Relaxed point defects in YVO4 (I41/a)

Each is one defect in a periodic cell, named by the atoms that it adds and removes. Nearby atoms may have rearranged, and its site needn't be the most stable one. Unless it was free, the lattice is the bulk crystal's, which may come from another functional.

Ca in place of one Y atom (CaO112V28Y27, charge -1), relaxed in r2SCAN:
168
Lattice="0 -5.0279 -11.2035 -2.514 12.5698 -5.6017 12.5698 -2.514 5.6017" pbc="T T T"
O -0.735 4.996 -14.502
O 1.776 5.004 -13.508
O -1.766 7.53 -13.472
Y -0.002 -1.273 -12.595
V 2.511 1.257 -12.603
Y -0.006 3.772 -12.603
Y 5.029 3.775 -12.603
V 2.509 6.286 -12.605
O 3.789 0.518 -11.698
O 1.238 2 -11.697
O -1.237 5.532 -11.673
O 3.783 5.548 -11.697
O 1.232 7.018 -11.7
O 3.807 -1.992 -10.703
O 1.225 -0.521 -10.712
O -1.24 3.032 -10.704
O 3.788 3.034 -10.71
O 8.831 3.031 -10.708
O 1.234 4.507 -10.71
O 6.252 4.505 -10.703
O -1.235 8.063 -10.698
Ca 0.002 -3.772 -9.804
Y 5.021 -3.771 -9.803
V 2.517 -1.25 -9.804
Y 0.001 1.246 -9.805
Y 5.028 1.257 -9.802
Y 10.056 1.266 -9.802
V 2.511 3.772 -9.806
V 7.541 3.763 -9.8
Y -0.001 6.282 -9.805
Y 5.036 6.284 -9.804
O 3.252 -4.995 -8.899
O 1.82 -2.477 -8.85
O 6.812 -2.536 -8.898
O 3.253 0.038 -8.898
O 8.28 0.017 -8.896
O 1.776 2.498 -8.898
O 6.801 2.477 -8.896
O 3.243 5.048 -8.898
O 1.776 7.518 -8.896
O -1.781 10.075 -8.887
O 8.239 4.992 -8.847
O 5.767 -5.011 -7.908
O 4.315 -2.542 -7.897
O 9.322 -2.536 -7.908
O 0.727 0.041 -7.897
O 5.767 0.018 -7.907
O 10.793 0.02 -7.913
O -0.738 2.498 -7.909
O 4.288 2.496 -7.909
O 9.327 2.472 -7.896
O 0.735 5.049 -7.908
O 5.741 5.054 -7.896
O -0.734 7.509 -7.91
O 4.287 7.52 -7.908
O 0.736 10.071 -7.91
Y 2.5 -3.767 -7.011
Y 7.542 -3.771 -7
V 5.033 -1.259 -6.996
V 10.055 -1.254 -7.006
V -0.002 -1.247 -6.984
Y 2.514 1.254 -7.007
Y 7.541 1.261 -7.005
V 0 3.771 -7.003
V 5.022 3.771 -6.996
V 10.055 3.761 -6.985
Y 2.514 6.282 -7.003
Y 7.555 6.283 -7.012
V 0.001 8.79 -7.006
V 5.029 8.796 -7.005
O 11.299 -7.032 -6.132
O 8.754 -5.556 -6.108
O 1.278 -1.991 -6.076
O 6.312 -1.992 -6.088
O 11.339 -1.974 -6.107
O 3.75 -0.523 -6.095
O 8.778 -0.518 -6.096
O 1.279 3.037 -6.099
O 6.304 3.037 -6.092
O 3.743 4.508 -6.09
O 8.775 4.505 -6.076
O 1.279 8.057 -6.096
O 6.303 8.064 -6.095
O -1.283 9.509 -6.106
O 3.752 9.53 -6.096
O 11.278 -4.47 -5.156
O -1.222 12.006 -5.155
O 6.301 -4.508 -5.107
O 3.75 -3.041 -5.107
O 8.761 -3.032 -5.107
O 1.282 0.525 -5.109
O 6.308 0.521 -5.109
O 3.755 1.991 -5.113
O 8.773 1.988 -5.101
O 1.276 5.549 -5.106
O 6.304 5.551 -5.108
O -1.277 7.013 -5.104
O 3.749 7.016 -5.107
O 8.775 7.019 -5.096
O 1.296 10.57 -5.108
V 5.025 -3.773 -4.2
V 10.05 -3.772 -4.204
Y 2.512 -1.26 -4.201
Y 7.542 -1.258 -4.201
V 0 1.256 -4.205
V 5.031 1.257 -4.203
V 10.055 1.256 -4.198
Y 2.516 3.769 -4.201
Y 7.543 3.774 -4.2
V 0 6.282 -4.197
V 5.029 6.283 -4.201
V 10.056 6.286 -4.194
Y 2.512 8.797 -4.2
Y 7.54 8.799 -4.199
V 0.008 11.31 -4.203
O 9.318 -5.063 -3.297
O 5.763 -2.495 -3.295
O 10.79 -2.483 -3.301
O 4.299 -0.025 -3.301
O 9.318 -0.02 -3.292
O 0.736 2.535 -3.303
O 5.772 2.532 -3.296
O 10.79 2.533 -3.288
O -0.734 5.005 -3.294
O 4.297 5.004 -3.296
O 9.322 5.006 -3.287
O 0.735 7.562 -3.295
O 5.76 7.561 -3.296
O 4.285 10.036 -3.298
O 11.823 -5.018 -2.269
O 8.278 -2.494 -2.307
O 1.781 -0.024 -2.325
O 6.809 -0.022 -2.305
O 3.269 2.539 -2.329
O 8.281 2.537 -2.306
O 1.777 5.011 -2.31
O 6.809 5.008 -2.305
O 3.252 7.558 -2.307
O 8.273 7.563 -2.302
O 6.786 10.033 -2.33
Y 5.026 -1.258 -1.4
Y 10.06 -1.262 -1.404
V 2.528 1.255 -1.42
V 7.547 1.256 -1.402
Y 5.028 3.767 -1.398
Y 10.056 3.771 -1.396
V 7.544 6.285 -1.396
Y 10.057 8.813 -1.388
O 11.287 -3.019 -0.473
O 3.816 0.528 -0.508
O 8.825 0.522 -0.496
O 1.273 2.002 -0.531
O 6.273 1.993 -0.494
O 11.294 1.994 -0.493
O 8.819 5.544 -0.492
O 6.26 7.02 -0.497
O 8.817 -1.991 0.49
O 6.268 -0.523 0.49
O 11.294 -0.516 0.489
O 8.824 3.033 0.494
O 6.27 4.506 0.493
V 7.542 -1.257 1.4
Y 10.059 1.256 1.401
V 7.546 3.769 1.4
O 11.834 -2.535 2.302
O 8.275 0.026 2.301
O 10.789 0.021 3.276
V 10.043 -1.258 4.185

Ca in place of one Y atom (CaO112V28Y27, charge +1), relaxed in r2SCAN:
168
Lattice="0 -5.0279 -11.2035 -2.514 12.5698 -5.6017 12.5698 -2.514 5.6017" pbc="T T T"
O -0.808 4.997 -14.528
O 1.766 5.022 -13.52
Y 0.035 3.76 -12.662
V 2.51 6.282 -12.598
O -1.218 5.64 -11.838
O 3.779 0.519 -11.73
O 1.244 1.998 -11.727
O 3.814 5.562 -11.709
O 1.242 7.048 -11.691
O -1.261 8.069 -10.771
O 3.806 -1.984 -10.701
O 1.207 -0.533 -10.718
O -1.188 3.101 -10.736
O 3.815 3.055 -10.733
O 1.27 4.536 -10.736
O 6.397 4.511 -10.665
O 8.81 3.075 -10.581
Ca 0.059 -3.634 -9.928
Y 4.976 1.216 -9.855
V 2.503 -1.254 -9.814
Y 0.024 1.255 -9.82
V 2.543 3.797 -9.822
Y 0.035 6.321 -9.818
Y 5.067 6.306 -9.811
V 7.531 3.724 -9.671
O 6.79 -2.569 -8.937
O 3.223 0.037 -8.911
O 8.252 -0.05 -8.898
O 6.766 2.392 -8.942
O 1.806 2.516 -8.929
O 3.322 5.046 -8.895
O 1.807 7.526 -8.903
O -1.774 10.065 -8.898
O 3.052 -4.997 -8.827
O 1.833 -2.49 -8.841
O 8.598 4.982 -8.637
O 9.981 4.702 -8.231
O 5.708 -0.024 -7.952
O 6.003 4.946 -8.04
O 0.761 5.063 -7.953
O 5.726 -5.021 -7.931
O 4.313 -2.578 -7.887
O 9.324 -2.535 -7.914
O 10.801 0.021 -7.933
O 0.726 0.055 -7.906
O 9.153 2.289 -7.86
O -0.727 2.524 -7.95
O 4.321 2.481 -7.931
O -0.726 7.526 -7.944
O 4.345 7.497 -7.911
O 0.734 10.088 -7.91
V 5.094 3.764 -7.075
Y 7.548 -3.78 -7.025
Y 2.556 -3.698 -6.954
V 5.016 -1.281 -6.994
V 0.014 -1.226 -6.98
V 10.056 -1.248 -7.022
Y 7.431 1.108 -7.002
Y 2.517 1.266 -7.02
V 0.02 3.791 -7.037
Y 2.529 6.297 -7.022
Y 7.552 6.39 -6.956
V -0.01 8.806 -7.017
V 5.032 8.816 -7.015
V 9.773 3.459 -6.785
O 3.849 4.535 -6.17
O 11.323 -7.01 -6.14
O 8.771 -5.561 -6.114
O 1.299 -1.963 -6.067
O 6.333 -1.97 -6.108
O 11.348 -1.939 -6.125
O 3.751 -0.523 -6.097
O 8.805 -0.496 -6.076
O 6.306 2.999 -6.12
O 1.309 3.06 -6.14
O 1.271 8.078 -6.11
O 6.298 8.109 -6.078
O -1.298 9.52 -6.112
O 3.746 9.541 -6.122
O 8.681 4.551 -6.017
O 8.932 2.152 -5.281
O 11.28 -4.425 -5.207
O -1.249 12.031 -5.195
O 6.316 -4.495 -5.119
O 3.767 -3.013 -5.108
O 8.759 -3.04 -5.117
O 1.281 0.545 -5.13
O 6.323 0.517 -5.078
O 3.765 1.992 -5.128
O 1.296 5.551 -5.145
O 6.294 5.576 -5.135
O -1.273 7.015 -5.142
O 3.743 7.032 -5.124
O 8.772 7.059 -5.081
O 1.29 10.614 -5.081
V 5.047 -3.763 -4.208
V 10.06 -3.757 -4.226
Y 7.557 -1.272 -4.199
Y 2.505 -1.234 -4.193
V 0.005 1.278 -4.222
V 5.023 1.265 -4.196
V 10.096 1.289 -4.247
Y 2.534 3.778 -4.237
Y 7.497 3.802 -4.187
V 0.014 6.286 -4.243
V 5.022 6.305 -4.216
V 10.056 6.292 -4.212
Y 2.515 8.819 -4.223
Y 7.54 8.844 -4.188
V -0.055 11.305 -4.221
O 9.323 0.045 -3.352
O 9.387 -5.09 -3.317
O 5.781 -2.499 -3.292
O 10.795 -2.465 -3.332
O 4.294 -0.013 -3.293
O 5.769 2.539 -3.299
O 0.751 2.562 -3.336
O 10.817 2.568 -3.348
O -0.731 5.02 -3.334
O 4.3 5.012 -3.324
O 9.314 5.024 -3.298
O 0.742 7.567 -3.329
O 5.766 7.572 -3.301
O 4.289 10.04 -3.313
O 3.284 2.537 -2.371
O 8.292 2.53 -2.364
O 1.784 5.021 -2.351
O 11.877 -5.02 -2.263
O 8.303 -2.492 -2.323
O 1.772 -0.013 -2.343
O 6.822 -0.026 -2.313
O 6.798 5.014 -2.321
O 3.257 7.58 -2.329
O 8.273 7.595 -2.278
O 6.794 10.045 -2.322
V 2.536 1.268 -1.458
Y 5.021 -1.243 -1.398
Y 10.078 -1.241 -1.418
V 7.551 1.266 -1.425
Y 0.001 3.79 -1.446
Y 5.019 3.766 -1.412
Y 10.052 3.785 -1.428
V 2.515 6.294 -1.44
V 7.526 6.298 -1.413
Y 5.037 8.81 -1.429
Y 10.062 8.832 -1.408
O 1.295 2.05 -0.586
O 11.28 -3.012 -0.495
O 3.799 0.541 -0.512
O 8.836 0.534 -0.529
O 6.278 1.995 -0.511
O 11.308 2.011 -0.538
O 8.802 5.581 -0.49
O 6.252 7.034 -0.508
O 8.821 -1.96 0.477
O 6.262 -0.513 0.483
O 11.308 -0.497 0.461
O 8.822 3.034 0.454
O 6.256 4.507 0.462
V 7.54 -1.245 1.39
Y 4.985 1.235 1.383
Y 10.057 1.261 1.371
V 7.52 3.735 1.358
Y 10.047 6.223 1.392
O 11.839 -2.515 2.288
O 8.271 0.034 2.295
O 10.796 0.033 3.25
V 10.065 -1.242 4.172
